Relaxed point defects in GeO2 (I41/amd)

Each is one defect in a periodic cell, named by the atoms that it adds and removes. Nearby atoms may have rearranged, and its site needn't be the most stable one. Unless it was free, the lattice is the bulk crystal's, which may come from another functional.

Ge in place of one O atom (Ge33O63, charge +3, atomic moments summing to 0.8 μB), loosely relaxed in r2SCAN:
96
Lattice="7.411 7.411 0 -7.411 7.411 0 0 7.411 9.0345" pbc="T T T"
Ge -3.709 11.109 0.01
Ge 3.709 11.108 0.01
O 0.001 5.584 0.35
O -0.001 13.042 0.315
O -3.685 5.547 0.362
O 3.684 5.547 0.363
O -0.001 9.242 0.351
O -3.699 9.259 0.352
O 3.7 9.259 0.353
O -0.002 1.624 0.546
O 0 3.738 1.794
O -3.757 7.408 1.837
O 3.757 7.409 1.838
O 0 11.091 1.786
O 0.001 7.411 1.863
O -3.717 11.107 1.878
O 3.719 11.107 1.877
Ge -3.68 5.567 2.231
Ge 0.001 5.588 2.234
Ge 3.681 5.568 2.232
Ge -3.686 9.245 2.22
Ge 0 9.246 2.228
Ge 3.686 9.245 2.221
Ge 0.002 12.856 2.157
Ge -0.001 2.015 2.323
O -1.845 5.56 2.622
O 1.846 5.56 2.623
O -1.845 9.261 2.61
O 1.845 9.262 2.61
O -5.562 9.331 2.67
O 5.561 9.33 2.671
O -1.876 12.888 2.658
O 1.876 12.885 2.659
Ge -0.001 14.795 3.722
O 0 5.466 4.108
O -3.68 9.164 4.107
O 3.68 9.163 4.108
O 0 9.337 4.105
O -3.73 13.087 4.127
O 3.731 13.087 4.127
O -0.001 12.921 4.292
O 0.001 16.917 4.29
Ge -1.829 5.587 4.499
Ge 1.829 5.587 4.499
Ge -1.833 9.237 4.486
Ge 1.833 9.237 4.486
Ge -5.452 9.4 4.527
Ge 5.451 9.399 4.528
Ge -1.958 12.839 4.512
Ge 1.959 12.84 4.512
O -1.604 14.852 4.741
O 1.603 14.85 4.739
O -1.787 7.412 4.858
O 1.786 7.412 4.859
O -1.926 11.074 4.9
O 1.926 11.075 4.901
O -5.415 11.172 4.913
O 5.415 11.172 4.913
O -1.884 12.993 6.35
O 1.882 12.995 6.35
O -1.879 9.254 6.365
O 1.88 9.254 6.365
O -5.594 12.989 6.38
O 5.595 12.989 6.38
O -1.923 16.661 6.363
O 1.924 16.66 6.362
Ge -1.88 7.418 6.724
Ge 1.881 7.418 6.725
Ge -1.868 11.082 6.777
Ge 1.868 11.082 6.777
Ge -5.535 11.158 6.782
Ge 5.535 11.158 6.782
Ge -1.838 14.827 6.78
Ge 1.837 14.827 6.78
O 0 7.472 7.045
O 0 11.122 7.111
O -3.687 14.803 7.103
O -0.001 14.843 7.125
O 3.686 14.801 7.103
O 0 18.474 7.093
O -3.695 11.144 7.177
O 3.694 11.146 7.177
O -1.821 11.054 8.647
O 1.821 11.053 8.648
O -5.55 14.811 8.593
O -1.85 14.818 8.634
O 1.85 14.82 8.634
O 5.549 14.811 8.593
O -1.841 18.545 8.639
O 1.841 18.543 8.64
Ge 0 7.39 8.841
Ge 0 11.19 8.978
Ge -3.706 14.811 8.995
Ge 0 14.828 9.017
Ge 3.705 14.811 8.995
Ge 0 18.463 8.954

Ge in place of one O atom (Ge33O63, charge +1, atomic moments summing to 0.9 μB), loosely relaxed in r2SCAN:
96
Lattice="7.411 7.411 0 -7.411 7.411 0 0 7.411 9.0345" pbc="T T T"
Ge -3.708 11.11 0.003
Ge 3.708 11.108 0.001
O 0.021 12.788 0.028
Ge 0.004 14.812 0.062
O -0.013 1.883 0.44
O -3.712 5.542 0.371
O 3.689 5.543 0.374
O 0.011 5.574 0.367
O -0.015 9.201 0.365
O -3.695 9.262 0.357
O 3.719 9.261 0.36
O -3.708 7.412 1.836
O 3.708 7.413 1.84
O 0 11.1 1.777
O 0 3.781 1.865
O 0.002 7.415 1.882
O -3.709 11.109 1.884
O 3.71 11.109 1.883
Ge 0.01 12.962 1.855
Ge -3.691 5.572 2.244
Ge 3.689 5.573 2.248
Ge -3.681 9.248 2.225
Ge 3.684 9.249 2.228
Ge -0.002 9.279 2.249
Ge -0.003 2.012 2.294
Ge 0.002 5.594 2.263
O -1.855 5.58 2.647
O -5.544 9.337 2.646
O -1.842 9.258 2.634
O 1.842 9.26 2.629
O -1.88 12.914 2.626
O 1.879 12.912 2.628
O 1.854 5.577 2.654
O 5.543 9.341 2.655
Ge -0.009 14.74 3.628
O -0.001 5.478 4.137
O -3.688 9.146 4.114
O 3.686 9.149 4.117
O 0.001 9.34 4.131
O -3.712 13.099 4.148
O 3.712 13.102 4.143
O -0.002 12.938 4.342
O 0.001 17.004 4.287
Ge -1.841 5.592 4.524
Ge 1.84 5.59 4.53
Ge -1.844 9.23 4.515
Ge 1.843 9.233 4.511
Ge -5.489 9.391 4.503
Ge 5.487 9.394 4.512
Ge -1.912 12.831 4.479
Ge 1.91 12.84 4.482
O -1.599 14.862 4.741
O 1.594 14.858 4.729
O -1.756 7.413 4.91
O 1.754 7.412 4.909
O -1.939 11.068 4.894
O 1.938 11.075 4.895
O -5.378 11.17 4.904
O 5.376 11.174 4.903
O -1.876 12.99 6.329
O 1.877 12.998 6.333
O 1.951 16.649 6.34
O -1.949 16.657 6.349
O -1.876 9.264 6.394
O 1.876 9.265 6.387
O -5.631 12.974 6.408
O 5.631 12.976 6.403
Ge -1.844 14.82 6.747
Ge -1.825 7.415 6.796
Ge 1.826 7.418 6.792
Ge -5.533 11.129 6.771
Ge -1.863 11.106 6.779
Ge 1.863 11.104 6.78
Ge 5.534 11.136 6.771
Ge 1.843 14.824 6.752
O 0 18.348 7.037
O 0 11.142 7.119
O -3.692 14.786 7.085
O 0 14.849 7.123
O 3.692 14.784 7.09
O 0 7.501 7.21
O -3.692 11.162 7.159
O 3.691 11.166 7.16
O -1.842 11.134 8.644
O 1.842 11.113 8.645
O -5.507 14.836 8.635
O -1.85 14.797 8.615
O 1.851 14.823 8.618
O 5.511 14.813 8.639
O -1.865 18.448 8.615
O 1.867 18.415 8.613
Ge 0 18.387 8.911
Ge 0 11.14 9.009
Ge -3.696 14.809 8.986
Ge -0.001 14.799 9.019
Ge 3.698 14.809 8.99

Ge in place of one O atom (Ge33O63, charge +5, atomic moments summing to 0.7 μB), loosely relaxed in r2SCAN:
96
Lattice="7.411 7.411 0 -7.411 7.411 0 0 7.411 9.0345" pbc="T T T"
Ge 3.636 7.411 0.019
O 5.588 7.411 0.209
O -3.684 5.568 0.354
O -0.007 5.581 0.354
O 3.634 5.58 0.442
O -0.007 9.241 0.353
O 3.633 9.243 0.441
O -3.684 9.254 0.354
O 0.097 1.67 0.599
O 0.097 13.152 0.6
O 0.008 3.779 1.826
O -3.687 7.411 1.838
O -0.021 7.412 1.834
O 0.008 11.044 1.825
O -3.745 11.067 1.857
O 3.666 11.167 1.856
O 3.797 7.411 2.046
Ge 5.651 7.411 2.032
Ge -3.682 5.601 2.23
Ge -0.045 5.628 2.237
Ge -3.682 9.223 2.23
Ge -0.045 9.196 2.237
Ge 3.536 5.407 2.278
Ge 3.537 9.417 2.278
Ge 0.148 2.118 2.367
Ge 0.148 12.704 2.368
O -1.858 5.52 2.596
O 1.792 5.588 2.648
O 1.792 9.234 2.648
O 5.572 9.211 2.575
O -1.859 9.302 2.596
O -1.838 13.022 2.575
O -5.54 9.154 2.68
O 1.872 13.079 2.681
O -0.027 5.576 4.111
O -0.027 9.247 4.111
O -3.691 9.309 4.106
O 3.7 9.342 4.111
O -3.712 12.891 4.111
O 3.72 12.924 4.105
O -0.015 12.987 4.153
O -0.015 16.656 4.152
Ge -1.861 5.525 4.466
Ge 1.794 5.55 4.528
Ge -1.861 9.296 4.465
Ge 1.794 9.271 4.528
Ge -5.49 9.249 4.574
Ge 5.523 9.288 4.587
Ge -1.888 12.944 4.587
Ge 1.922 12.983 4.574
O -1.904 7.411 4.76
O -1.897 14.821 4.839
O 1.888 7.411 4.856
O -5.599 11.105 4.897
O -1.824 11.127 4.887
O 1.813 11.128 4.897
O 5.587 11.105 4.887
O 1.913 14.822 4.931
O -1.874 9.255 6.339
O 5.535 12.977 6.339
O 1.817 9.249 6.383
O -5.592 12.984 6.383
O -1.843 12.97 6.417
O 1.917 12.971 6.432
O -1.841 16.673 6.417
O 1.915 16.672 6.431
Ge -1.883 7.41 6.559
Ge -5.458 14.822 6.703
Ge -5.552 11.129 6.773
Ge -1.851 11.088 6.773
Ge 1.858 11.104 6.773
Ge 5.56 11.144 6.773
Ge -1.827 14.821 6.765
Ge 1.856 14.822 6.787
O -0.139 7.409 7.146
O -0.002 11.102 7.142
O -3.664 14.823 7.116
O 0.019 14.821 7.121
O -0.002 18.544 7.142
O -3.697 11.134 7.157
O 3.714 11.096 7.157
O 3.836 14.823 7.252
O -5.53 14.822 8.554
O -1.837 14.822 8.625
O 1.852 14.822 8.646
O -1.834 10.997 8.663
O 1.839 11.068 8.652
O -1.835 18.649 8.663
O 1.838 18.577 8.651
Ge 0.099 7.411 8.901
Ge -3.705 11.145 9.011
Ge 0.003 11.199 8.984
Ge -3.662 14.822 8.991
Ge -0.018 14.822 8.987
Ge 0.003 18.446 8.983
Ge -3.705 18.499 9.011

Ge in place of one O atom (Ge33O63, charge -1, atomic moments summing to 0.7 μB), loosely relaxed in r2SCAN:
96
Lattice="7.411 7.411 0 -7.411 7.411 0 0 7.411 9.0345" pbc="T T T"
Ge 3.675 3.707 0.011
Ge 7.388 7.411 0.01
Ge 3.675 11.114 0.011
O 0.053 1.999 0.314
O 0.052 12.823 0.314
O -3.714 5.555 0.373
O -0.033 5.602 0.376
O 3.701 5.553 0.402
O -0.032 9.219 0.375
O -3.715 9.267 0.373
O 3.699 9.268 0.403
O 0.156 3.831 1.848
O -3.627 7.411 1.844
O 0.157 10.986 1.847
O -0.116 7.41 1.889
O 3.811 7.411 1.87
O -3.895 11.096 1.88
O 3.516 11.138 1.88
Ge -0.719 14.833 2.226
Ge 0.064 2.094 2.262
Ge -3.705 5.571 2.258
Ge -0.009 5.602 2.282
Ge -0.009 9.217 2.282
Ge -3.706 9.251 2.259
Ge 3.684 9.278 2.287
Ge 0.067 12.721 2.263
Ge -3.726 12.956 2.286
O -1.862 5.476 2.647
O -1.863 9.345 2.647
O 1.843 5.697 2.661
O 1.843 9.125 2.662
O -5.533 9.205 2.66
O 5.451 9.67 2.685
O -1.957 12.568 2.685
O 1.88 13.029 2.661
O -3.711 9.146 4.146
O 3.7 13.088 4.146
O -0.012 5.488 4.153
O 3.686 9.12 4.173
O -0.012 9.334 4.153
O 0.002 12.635 4.228
O -3.724 13.113 4.173
O 0.002 17.01 4.228
Ge 1.851 5.582 4.54
Ge 1.85 9.24 4.541
Ge -1.874 9.272 4.532
Ge 5.559 9.336 4.51
Ge -1.852 12.898 4.511
Ge 1.833 12.968 4.522
Ge 5.537 12.961 4.532
Ge 1.832 16.676 4.522
O -1.704 14.823 4.826
O -1.777 7.411 4.878
O 1.725 7.411 4.941
O -5.413 11.137 4.877
O -2.015 11.085 4.946
O 1.998 11.096 4.877
O 5.396 11.149 4.946
O 1.68 14.822 4.886
O -1.846 9.252 6.408
O 1.819 9.274 6.415
O -5.59 12.959 6.414
O -1.877 12.975 6.378
O 1.866 12.967 6.382
O 5.564 12.98 6.408
O -1.876 16.669 6.377
O 1.865 16.676 6.382
Ge -5.545 11.11 6.746
Ge 1.865 11.123 6.746
Ge -1.858 14.822 6.71
Ge -1.866 7.411 6.752
Ge 1.824 7.411 6.802
Ge -1.878 11.113 6.799
Ge 5.533 11.119 6.798
Ge 1.823 14.822 6.765
O -0.016 11.181 7.096
O -3.713 14.823 7.099
O -0.008 14.822 7.147
O 3.648 14.823 7.1
O -0.017 18.463 7.096
O -0.01 7.41 7.184
O -3.706 11.118 7.174
O 3.705 11.112 7.173
O 1.851 11.207 8.602
O -1.872 14.823 8.596
O 5.474 14.823 8.565
O 1.851 18.437 8.602
O -1.864 11.156 8.67
O -5.525 14.822 8.65
O 1.837 14.822 8.661
O -1.864 18.488 8.67
Ge 0.014 11.184 8.973
Ge -3.698 14.822 8.994
Ge -0.035 14.822 9.011
Ge 3.691 14.822 9.01
Ge 0.013 18.46 8.973
